Relaxed structures from a DFT study of Al on Ga's site in free-standing monolayer GaTe

They can include metastable forms and reference structures, such as a clean host or a free molecule. Learned potentials proposed many of the starting structures, and made any amorphous part.

A slab (AlGa71Te72, charge -1, net moment 1 μB), relaxed in r2SCAN+rVV10:
144
Lattice="24.3866 0 0 -12.1933 21.1194 0 0 0 21" pbc="T T F"
Te -0.007 2.328 8.01
Te 4.07 2.344 8.009
Te 8.121 2.343 8.011
Te 12.201 2.345 8.004
Te 16.252 2.343 8.011
Te 20.332 2.344 8.01
Te -2.034 5.863 8.027
Te 2.034 5.872 8.006
Te 6.094 5.864 8.024
Te 10.163 5.873 8.004
Te 14.224 5.865 8.024
Te 18.293 5.872 8.004
Te -4.071 9.382 8.011
Te 0.007 9.385 8.003
Te 4.057 9.382 8.01
Te 8.136 9.385 8.003
Te 12.186 9.382 8.011
Te 16.265 9.385 8.004
Te -6.099 12.905 8.024
Te -2.03 12.913 8.004
Te 2.03 12.905 8.024
Te 6.099 12.913 8.003
Te 10.159 12.905 8.024
Te 14.228 12.913 8.004
Te -8.137 16.424 8.014
Te -4.057 16.425 8.003
Te -0.007 16.422 8.011
Te 4.072 16.425 8.003
Te 8.123 16.423 8.013
Te 12.201 16.426 8.009
Te -2.035 19.945 8.024
Te 6.097 19.945 8.026
Te -10.176 19.952 8.023
Te -6.096 19.954 8.006
Te 2.035 19.953 8.003
Te 10.176 19.96 8.002
Ga 8.122 0.001 9.273
Ga 12.199 0.003 9.271
Ga 16.253 0.001 9.272
Ga 24.379 0.001 9.334
Ga -2.023 3.509 9.271
Ga 2.023 3.515 9.266
Ga 6.093 3.514 9.274
Ga 10.162 3.52 9.269
Ga 14.224 3.514 9.273
Ga 18.293 3.52 9.269
Ga 0.006 7.043 9.272
Ga 4.058 7.04 9.272
Ga 8.134 7.043 9.272
Ga 12.187 7.04 9.273
Ga 16.264 7.043 9.272
Ga 20.317 7.04 9.273
Ga -2.03 10.56 9.269
Ga 2.03 10.554 9.273
Ga 6.098 10.561 9.268
Ga 10.159 10.554 9.273
Ga 14.227 10.561 9.268
Ga 18.288 10.554 9.273
Ga -4.059 14.083 9.272
Ga -0.006 14.08 9.273
Ga 4.07 14.083 9.271
Ga 8.123 14.08 9.272
Ga 12.199 14.084 9.272
Ga 16.251 14.081 9.273
Ga -10.163 17.606 9.271
Ga -6.095 17.601 9.268
Ga -2.035 17.594 9.273
Ga 2.035 17.6 9.268
Ga 6.094 17.593 9.272
Ga 10.163 17.612 9.265
Ga -8.134 21.116 9.269
Ga 8.146 21.115 9.268
Ga 4.075 0.008 11.699
Ga 8.126 0.002 11.699
Ga 12.199 0.003 11.701
Ga 16.25 0.001 11.699
Ga 20.323 0.006 11.699
Ga 2.04 3.524 11.703
Ga 6.098 3.517 11.701
Ga 10.164 3.521 11.705
Ga 14.223 3.514 11.7
Ga 18.289 3.522 11.705
Ga 22.347 3.517 11.698
Ga 0.006 7.044 11.702
Ga 4.061 7.043 11.699
Ga 8.135 7.044 11.702
Ga 12.188 7.041 11.7
Ga 16.263 7.043 11.701
Ga 20.315 7.043 11.699
Ga -2.03 10.561 11.705
Ga 2.03 10.554 11.7
Ga 6.098 10.561 11.704
Ga 10.159 10.554 11.7
Ga 14.227 10.56 11.704
Ga 18.288 10.554 11.7
Ga -4.059 14.083 11.702
Ga -0.006 14.081 11.7
Ga 4.07 14.083 11.701
Ga 8.122 14.077 11.699
Ga 12.198 14.08 11.702
Ga 16.253 14.078 11.699
Ga -6.094 17.6 11.704
Ga -2.034 17.594 11.7
Ga 2.035 17.6 11.704
Ga 6.094 17.593 11.699
Ga 10.163 17.594 11.702
Ga 14.222 17.587 11.697
Al 24.38 0.001 11.809
Te -2.036 5.867 12.948
Te 14.224 5.865 12.949
Te -6.098 12.904 12.949
Te 2.03 12.905 12.949
Te -2.033 19.945 12.949
Te 6.092 19.945 12.947
Te 4.075 2.347 12.971
Te 8.123 2.343 12.963
Te 12.201 2.345 12.969
Te 16.25 2.342 12.963
Te 20.328 2.347 12.971
Te -0.006 2.368 12.991
Te 2.038 5.877 12.969
Te 6.095 5.867 12.95
Te 10.164 5.874 12.969
Te 18.292 5.874 12.97
Te -4.072 9.383 12.963
Te 0.008 9.386 12.971
Te 4.058 9.383 12.963
Te 8.136 9.385 12.97
Te 12.186 9.382 12.962
Te 16.265 9.385 12.97
Te -2.03 12.913 12.969
Te 6.099 12.913 12.97
Te 10.158 12.904 12.95
Te 14.228 12.912 12.97
Te -8.136 16.419 12.96
Te -4.057 16.425 12.97
Te -0.007 16.422 12.962
Te 4.072 16.424 12.971
Te 8.12 16.418 12.961
Te 12.201 16.422 12.971
Te -10.14 19.931 12.977
Te 10.141 19.94 12.998
Te -6.091 19.954 12.968
Te 2.034 19.953 12.969

A slab (AlGa71Te72, charge -2), relaxed in r2SCAN+rVV10:
144
Lattice="24.3866 0 0 -12.1933 21.1194 0 0 0 21" pbc="T T F"
Te -0.004 2.329 8.031
Te 8.125 2.344 8.032
Te 16.255 2.344 8.031
Te 4.068 2.358 7.998
Te 12.197 2.359 7.993
Te 20.328 2.358 7.998
Te -2.044 5.857 8.009
Te 2.046 5.861 7.997
Te 6.084 5.858 8.007
Te 10.174 5.863 7.994
Te 14.213 5.859 8.006
Te 18.303 5.863 7.994
Te -4.067 9.383 8.031
Te 0.004 9.398 7.993
Te 4.061 9.383 8.031
Te 8.133 9.399 7.993
Te 12.19 9.384 8.032
Te 16.262 9.399 7.993
Te -6.109 12.899 8.006
Te -2.019 12.903 7.995
Te 2.02 12.899 8.007
Te 6.11 12.903 7.994
Te 10.149 12.899 8.006
Te 14.239 12.904 7.995
Te -8.133 16.425 8.035
Te -4.06 16.439 7.993
Te -0.004 16.423 8.032
Te 4.069 16.438 7.992
Te 8.127 16.425 8.034
Te 12.198 16.441 7.998
Te -10.187 19.947 8.008
Te -6.084 19.944 7.997
Te -2.045 19.938 8.006
Te 2.046 19.943 7.993
Te 6.085 19.939 8.008
Te 10.187 19.951 7.992
Ga 12.196 0.001 9.264
Ga 2.033 3.519 9.267
Ga 6.085 3.52 9.274
Ga 10.172 3.525 9.27
Ga 14.214 3.521 9.272
Ga 18.301 3.525 9.27
Ga 22.353 3.515 9.269
Ga 0.003 7.041 9.265
Ga 4.061 7.028 9.272
Ga 8.132 7.041 9.264
Ga 12.19 7.029 9.272
Ga 16.261 7.041 9.264
Ga 20.318 7.028 9.272
Ga -2.021 10.564 9.27
Ga 2.021 10.561 9.273
Ga 6.107 10.565 9.269
Ga 10.15 10.562 9.272
Ga 14.236 10.566 9.27
Ga 18.279 10.561 9.272
Ga -4.061 14.082 9.264
Ga -0.003 14.068 9.273
Ga 4.068 14.082 9.264
Ga 8.126 14.069 9.272
Ga 12.196 14.083 9.265
Ga 16.254 14.069 9.272
Ga -6.085 17.605 9.271
Ga -2.044 17.601 9.273
Ga 2.044 17.605 9.269
Ga 6.085 17.601 9.272
Ga 10.172 17.618 9.266
Ga 14.215 17.613 9.27
Ga -8.134 21.115 9.262
Ga -4.068 21.108 9.273
Ga 4.061 21.109 9.271
Ga 8.142 21.115 9.26
Ga 12.189 21.107 9.334
Ga 4.075 0.005 11.71
Ga 12.197 0.001 11.709
Ga 20.318 0.004 11.708
Ga 2.05 3.527 11.703
Ga 6.089 3.523 11.702
Ga 10.173 3.525 11.704
Ga 14.214 3.521 11.7
Ga 18.297 3.526 11.704
Ga 22.336 3.523 11.699
Ga 0.003 7.042 11.71
Ga 4.063 7.03 11.7
Ga 8.133 7.042 11.71
Ga 12.19 7.029 11.7
Ga 16.26 7.042 11.709
Ga 20.316 7.03 11.699
Ga -2.021 10.565 11.704
Ga 2.021 10.561 11.701
Ga 6.107 10.565 11.703
Ga 10.15 10.561 11.7
Ga 14.236 10.565 11.703
Ga 18.279 10.561 11.7
Ga -4.061 14.082 11.71
Ga -0.003 14.068 11.701
Ga 4.067 14.082 11.709
Ga 8.124 14.066 11.699
Ga 12.196 14.079 11.71
Ga 16.255 14.066 11.7
Ga -6.084 17.605 11.704
Ga -2.043 17.601 11.701
Ga 2.044 17.605 11.703
Ga 6.084 17.6 11.7
Ga 10.172 17.599 11.702
Ga 14.214 17.594 11.7
Ga -4.064 21.109 11.7
Ga 4.057 21.109 11.699
Al 12.189 21.109 11.81
Te 8.128 2.344 12.943
Te 16.252 2.343 12.942
Te -4.068 9.384 12.942
Te 4.061 9.384 12.942
Te 12.19 9.384 12.941
Te -8.131 16.42 12.941
Te -0.003 16.423 12.941
Te 8.124 16.42 12.939
Te -0.004 2.37 12.971
Te 4.073 2.361 12.984
Te 12.198 2.359 12.98
Te 20.323 2.36 12.982
Te -2.048 5.86 12.965
Te 2.049 5.865 12.978
Te 6.085 5.86 12.968
Te 10.175 5.863 12.979
Te 14.212 5.859 12.966
Te 18.302 5.864 12.979
Te 0.004 9.399 12.981
Te 8.133 9.399 12.98
Te 16.262 9.399 12.98
Te -6.109 12.898 12.967
Te -2.018 12.903 12.979
Te 2.019 12.898 12.967
Te 6.109 12.902 12.979
Te 10.147 12.898 12.968
Te 14.239 12.902 12.98
Te -4.059 16.438 12.982
Te 4.068 16.439 12.981
Te 12.198 16.436 12.984
Te -10.151 19.926 12.996
Te -6.077 19.944 12.98
Te -2.044 19.938 12.968
Te 2.046 19.943 12.98
Te 6.078 19.938 12.967
Te 10.151 19.931 13.008

A slab (AlGa71Te72, charge +1, net moment 1 μB), relaxed in HSE06:
144
Lattice="24.5458 0 0 -12.2729 21.2573 0 0 0 21" pbc="T T F"
Te 4.108 2.373 8.033
Te 8.19 2.364 8.014
Te 12.273 2.363 8.018
Te 16.355 2.365 8.012
Te 20.437 2.373 8.035
Te -2.05 5.923 8.017
Te 2.05 5.923 8.017
Te 6.142 5.912 8.014
Te 10.229 5.906 8.018
Te 14.317 5.907 8.018
Te 18.404 5.912 8.013
Te 8.182 9.448 8.019
Te 12.273 9.447 8.019
Te 16.364 9.449 8.019
Te -4.092 9.452 8.017
Te 0 9.454 8.017
Te 4.092 9.452 8.018
Te -6.134 12.99 8.017
Te -2.045 12.992 8.02
Te 2.045 12.992 8.02
Te 6.134 12.989 8.017
Te 10.225 12.984 8.013
Te 14.322 12.984 8.013
Te -8.169 16.523 8.018
Te -4.087 16.533 8.017
Te 0 16.535 8.02
Te 4.086 16.532 8.016
Te 8.169 16.522 8.018
Te 12.274 16.515 8.032
Te -6.12 20.073 8.018
Te -2.042 20.077 8.017
Te 2.041 20.077 8.016
Te 6.118 20.073 8.02
Te 0.001 2.374 8.094
Te -10.217 20.072 8.094
Te 10.218 20.072 8.094
Ga 0.001 0.001 9.298
Ga 4.134 0.011 9.268
Ga 8.199 0.008 9.274
Ga 12.273 0.004 9.273
Ga 16.345 0.009 9.273
Ga 20.412 0.011 9.266
Ga 10.233 3.548 9.273
Ga 14.312 3.548 9.273
Ga 2.077 3.576 9.267
Ga 6.166 3.561 9.274
Ga 18.378 3.562 9.273
Ga 22.471 3.576 9.266
Ga 0.001 7.101 9.272
Ga 4.105 7.098 9.273
Ga 8.189 7.089 9.273
Ga 12.273 7.087 9.273
Ga 16.357 7.09 9.273
Ga 20.44 7.098 9.273
Ga -6.139 10.629 9.273
Ga -2.047 10.632 9.273
Ga 2.047 10.632 9.274
Ga 6.139 10.629 9.273
Ga 10.228 10.623 9.273
Ga 14.318 10.623 9.273
Ga 12.273 14.138 9.273
Ga -4.09 14.171 9.274
Ga 0 14.173 9.274
Ga 4.09 14.17 9.273
Ga 8.18 14.154 9.273
Ga 16.366 14.155 9.273
Ga -6.124 17.709 9.273
Ga -2.043 17.716 9.274
Ga 2.042 17.716 9.273
Ga 6.123 17.707 9.273
Ga 10.215 17.673 9.265
Ga 14.332 17.674 9.267
Ga 4.144 0.019 11.728
Ga 8.201 0.008 11.726
Ga 12.273 0.004 11.726
Ga 16.344 0.009 11.726
Ga 20.402 0.018 11.727
Ga 10.234 3.548 11.727
Ga 14.311 3.548 11.726
Ga 2.089 3.58 11.727
Ga 6.169 3.563 11.727
Ga 18.375 3.564 11.726
Ga 22.46 3.58 11.727
Ga 0.001 7.102 11.725
Ga 4.107 7.099 11.726
Ga 8.189 7.09 11.727
Ga 12.273 7.087 11.726
Ga 16.357 7.09 11.726
Ga 20.439 7.1 11.725
Ga -6.139 10.629 11.726
Ga -2.047 10.632 11.726
Ga 2.048 10.632 11.726
Ga 6.139 10.629 11.727
Ga 10.228 10.622 11.726
Ga 14.318 10.622 11.726
Ga 12.273 14.134 11.726
Ga -4.09 14.17 11.726
Ga 0 14.173 11.726
Ga 4.09 14.17 11.726
Ga 8.179 14.152 11.725
Ga 16.367 14.154 11.726
Ga -6.124 17.709 11.726
Ga -2.043 17.716 11.727
Ga 2.042 17.716 11.726
Ga 6.123 17.708 11.726
Ga 10.217 17.661 11.726
Ga 14.33 17.662 11.728
Al 0.002 0 11.843
Te 0.001 2.4 12.928
Te -10.195 20.059 12.931
Te 10.196 20.059 12.926
Te 4.112 2.375 12.972
Te 8.192 2.364 12.988
Te 12.273 2.363 12.981
Te 16.354 2.365 12.987
Te 20.434 2.375 12.968
Te -2.051 5.925 12.98
Te 2.051 5.924 12.981
Te 6.143 5.913 12.987
Te 10.229 5.907 12.981
Te 14.317 5.907 12.981
Te 18.403 5.914 12.987
Te 8.183 9.449 12.981
Te 12.273 9.447 12.981
Te 16.363 9.449 12.981
Te -4.092 9.453 12.983
Te 0 9.453 12.983
Te 4.093 9.453 12.983
Te -6.134 12.989 12.983
Te -2.045 12.992 12.98
Te 2.045 12.992 12.98
Te 6.134 12.989 12.983
Te 10.224 12.983 12.987
Te 14.322 12.983 12.987
Te -8.169 16.521 12.982
Te -4.087 16.533 12.983
Te 0 16.535 12.98
Te 4.087 16.532 12.983
Te 8.169 16.52 12.98
Te 12.273 16.511 12.968
Te -6.117 20.073 12.982
Te -2.041 20.077 12.983
Te 2.041 20.077 12.983
Te 6.117 20.073 12.98

A slab (AlGa71Te72, charge +1, net moment 1 μB), relaxed in rev-vdW-DF2:
144
Lattice="24.6431 0 0 -12.3216 21.3416 0 0 0 21" pbc="T T F"
Te 0.001 2.361 8.016
Te 4.112 2.373 7.996
Te 8.213 2.368 7.99
Te 12.322 2.365 7.998
Te 16.43 2.368 7.989
Te 20.531 2.374 7.997
Te -2.054 5.932 7.986
Te 2.056 5.932 7.986
Te 6.158 5.927 7.99
Te 10.263 5.924 8.015
Te 14.381 5.924 8.015
Te 18.486 5.928 7.989
Te -4.11 9.482 7.99
Te 0.001 9.482 7.997
Te 4.11 9.482 7.991
Te 8.21 9.487 7.999
Te 12.322 9.491 8.016
Te 16.434 9.488 7.999
Te -6.164 13.041 7.99
Te -2.059 13.039 8.015
Te 2.06 13.039 8.015
Te 6.165 13.041 7.99
Te 10.267 13.045 7.989
Te 14.378 13.045 7.989
Te -8.211 16.596 7.987
Te -4.11 16.601 7.997
Te 0 16.606 8.015
Te 4.11 16.6 7.996
Te 8.211 16.595 7.987
Te 12.323 16.594 7.995
Te -10.276 20.161 8.016
Te -6.156 20.155 7.987
Te -2.054 20.16 7.99
Te 2.054 20.159 7.989
Te 6.156 20.155 7.989
Te 10.278 20.161 8.016
Ga 0.001 -0.001 9.334
Ga 4.115 -0.002 9.261
Ga 8.215 0 9.272
Ga 16.427 0 9.272
Ga 10.265 3.543 9.272
Ga 14.378 3.544 9.272
Ga -2.054 3.563 9.259
Ga 2.057 3.563 9.26
Ga 6.167 3.559 9.272
Ga 18.476 3.56 9.271
Ga -4.107 7.113 9.271
Ga 0.001 7.108 9.268
Ga 4.108 7.113 9.272
Ga 8.202 7.117 9.272
Ga 12.322 7.113 9.27
Ga 16.442 7.117 9.272
Ga -6.155 10.674 9.273
Ga -2.057 10.658 9.272
Ga 2.058 10.658 9.272
Ga 6.156 10.674 9.273
Ga 10.259 10.68 9.272
Ga 14.385 10.68 9.272
Ga -8.214 14.228 9.272
Ga -4.12 14.231 9.272
Ga 0 14.228 9.27
Ga 4.121 14.231 9.272
Ga 8.215 14.227 9.272
Ga 12.322 14.221 9.271
Ga -10.262 17.781 9.26
Ga -6.165 17.787 9.27
Ga -2.062 17.795 9.272
Ga 2.063 17.795 9.272
Ga 6.165 17.786 9.269
Ga 10.264 17.779 9.258
Ga 0 21.335 9.273
Ga 8.208 21.339 9.259
Ga 4.129 0.009 11.721
Ga 8.217 0 11.728
Ga 16.426 0 11.728
Ga 20.515 0.008 11.721
Ga 10.265 3.544 11.732
Ga 14.378 3.544 11.731
Ga 2.074 3.57 11.721
Ga 6.17 3.561 11.729
Ga 18.472 3.563 11.728
Ga 22.573 3.57 11.72
Ga -4.109 7.115 11.728
Ga 0.001 7.109 11.726
Ga 4.109 7.115 11.728
Ga 8.202 7.117 11.732
Ga 12.322 7.113 11.734
Ga 16.441 7.117 11.731
Ga -6.155 10.674 11.73
Ga -2.057 10.658 11.731
Ga 2.058 10.658 11.731
Ga 6.156 10.674 11.73
Ga 10.259 10.68 11.731
Ga 14.385 10.68 11.731
Ga -8.213 14.227 11.728
Ga -4.12 14.231 11.731
Ga 0 14.228 11.734
Ga 4.121 14.23 11.731
Ga 8.214 14.225 11.728
Ga 12.322 14.217 11.728
Ga -6.165 17.787 11.727
Ga -2.062 17.795 11.731
Ga 2.063 17.795 11.731
Ga 6.165 17.786 11.726
Ga 10.266 17.762 11.72
Ga 14.379 17.763 11.721
Ga 0 21.335 11.73
Al 0.002 -0.001 11.837
Te 0.001 2.392 12.996
Te 4.113 2.374 13.004
Te 8.213 2.367 13.014
Te 12.322 2.365 13.005
Te 16.43 2.367 13.013
Te 20.531 2.374 13
Te -2.055 5.931 13.007
Te 2.056 5.93 13.009
Te 6.157 5.928 13.014
Te 10.262 5.924 12.989
Te 14.382 5.924 12.989
Te 18.487 5.928 13.013
Te -4.11 9.482 13.013
Te 0 9.48 13.004
Te 4.111 9.482 13.013
Te 8.21 9.488 13.005
Te 12.322 9.492 12.989
Te 16.434 9.488 13.005
Te -6.164 13.041 13.012
Te -2.059 13.038 12.988
Te 2.06 13.038 12.989
Te 6.165 13.041 13.013
Te 10.266 13.045 13.013
Te 14.378 13.046 13.013
Te -8.213 16.596 13.01
Te -4.111 16.602 13.004
Te 0 16.606 12.989
Te 4.112 16.602 13.004
Te 8.214 16.596 13.007
Te 12.322 16.593 13
Te -10.249 20.145 12.999
Te 10.25 20.145 12.994
Te -6.157 20.156 13.01
Te -2.054 20.16 13.013
Te 2.054 20.16 13.013
Te 6.157 20.156 13.008

A slab (AlGa71Te72), relaxed in rev-vdW-DF2:
144
Lattice="24.6431 0 0 -12.3216 21.3416 0 0 0 21" pbc="T T F"
Te -0.001 2.352 7.985
Te 4.106 2.369 7.989
Te 8.213 2.371 7.983
Te 12.321 2.371 7.983
Te 16.429 2.372 7.982
Te 20.537 2.372 7.984
Te -2.054 5.926 7.983
Te 2.053 5.926 7.985
Te 6.161 5.927 7.983
Te 10.268 5.928 7.983
Te 14.375 5.928 7.983
Te 18.482 5.928 7.983
Te -4.107 9.485 7.983
Te 0 9.485 7.983
Te 4.107 9.485 7.982
Te 8.215 9.485 7.983
Te 12.322 9.485 7.983
Te 16.429 9.485 7.984
Te -6.161 13.043 7.984
Te -2.054 13.042 7.983
Te 2.054 13.042 7.983
Te 6.161 13.042 7.982
Te 10.269 13.043 7.983
Te 14.375 13.042 7.983
Te -8.218 16.601 7.986
Te -4.108 16.599 7.983
Te 0 16.599 7.983
Te 4.107 16.599 7.982
Te 8.215 16.6 7.983
Te 12.322 16.601 7.986
Te -10.286 20.165 7.984
Te -6.164 20.156 7.985
Te -2.055 20.156 7.983
Te 2.053 20.156 7.982
Te 6.162 20.157 7.983
Te 10.284 20.167 7.988
Ga -0.001 0 9.34
Ga 8.212 0 9.26
Ga 12.321 0 9.26
Ga 16.429 0 9.259
Ga 2.041 3.549 9.254
Ga -2.044 3.551 9.254
Ga 6.159 3.556 9.262
Ga 10.267 3.557 9.261
Ga 14.375 3.557 9.26
Ga 18.483 3.556 9.26
Ga -4.106 7.113 9.26
Ga -0.001 7.113 9.259
Ga 4.107 7.113 9.259
Ga 8.214 7.113 9.26
Ga 12.321 7.114 9.261
Ga 16.429 7.114 9.261
Ga -6.161 10.671 9.261
Ga -2.054 10.671 9.261
Ga 2.053 10.67 9.26
Ga 6.161 10.671 9.26
Ga 10.268 10.671 9.261
Ga 14.375 10.671 9.261
Ga -8.215 14.229 9.26
Ga -4.107 14.228 9.261
Ga 0 14.228 9.261
Ga 4.108 14.228 9.26
Ga 8.215 14.228 9.26
Ga 12.322 14.229 9.261
Ga -10.269 17.799 9.256
Ga -6.162 17.784 9.26
Ga -2.054 17.785 9.26
Ga 2.054 17.785 9.26
Ga 6.161 17.786 9.259
Ga 10.267 17.796 9.253
Ga -8.228 21.333 9.255
Ga 8.223 21.338 9.254
Ga 4.115 0.006 11.713
Ga 8.216 0.001 11.717
Ga 12.322 0 11.717
Ga 16.428 0 11.716
Ga 20.535 0.006 11.712
Ga 2.062 3.558 11.712
Ga 6.164 3.559 11.718
Ga 10.269 3.557 11.718
Ga 14.375 3.557 11.717
Ga 18.479 3.558 11.717
Ga 22.583 3.557 11.712
Ga -4.108 7.114 11.717
Ga -0.001 7.114 11.716
Ga 4.109 7.115 11.716
Ga 8.215 7.114 11.718
Ga 12.322 7.114 11.718
Ga 16.429 7.114 11.718
Ga -6.161 10.671 11.718
Ga -2.053 10.671 11.718
Ga 2.054 10.67 11.717
Ga 6.16 10.671 11.717
Ga 10.268 10.671 11.718
Ga 14.375 10.67 11.718
Ga -8.214 14.226 11.717
Ga -4.107 14.228 11.718
Ga 0 14.228 11.718
Ga 4.107 14.228 11.717
Ga 8.214 14.226 11.716
Ga 12.322 14.224 11.718
Ga -6.16 17.785 11.717
Ga -2.054 17.784 11.717
Ga 2.054 17.785 11.717
Ga 6.161 17.785 11.715
Ga 10.271 17.779 11.711
Ga 14.373 17.777 11.714
Al 0.001 0 11.833
Te 0 2.389 13.017
Te 4.11 2.373 12.997
Te 8.216 2.372 12.997
Te 12.322 2.371 12.995
Te 16.428 2.371 12.996
Te 20.533 2.373 12.996
Te -2.055 5.927 12.994
Te 2.055 5.928 12.992
Te 6.161 5.93 12.997
Te 10.268 5.928 12.995
Te 14.375 5.928 12.995
Te 18.482 5.929 12.996
Te -4.107 9.485 12.995
Te 0 9.484 12.995
Te 4.107 9.485 12.995
Te 8.214 9.485 12.995
Te 12.322 9.485 12.995
Te 16.429 9.485 12.996
Te -6.161 13.042 12.996
Te -2.053 13.042 12.995
Te 2.054 13.042 12.995
Te 6.161 13.042 12.995
Te 10.268 13.041 12.996
Te 14.376 13.041 12.997
Te -8.214 16.598 12.995
Te -4.107 16.599 12.996
Te 0 16.599 12.995
Te 4.108 16.6 12.995
Te 8.216 16.598 12.991
Te 12.32 16.596 12.996
Te -10.251 20.148 13.018
Te 10.253 20.146 13.016
Te -6.159 20.157 12.995
Te -2.053 20.156 12.995
Te 2.054 20.156 12.995
Te 6.162 20.158 12.991
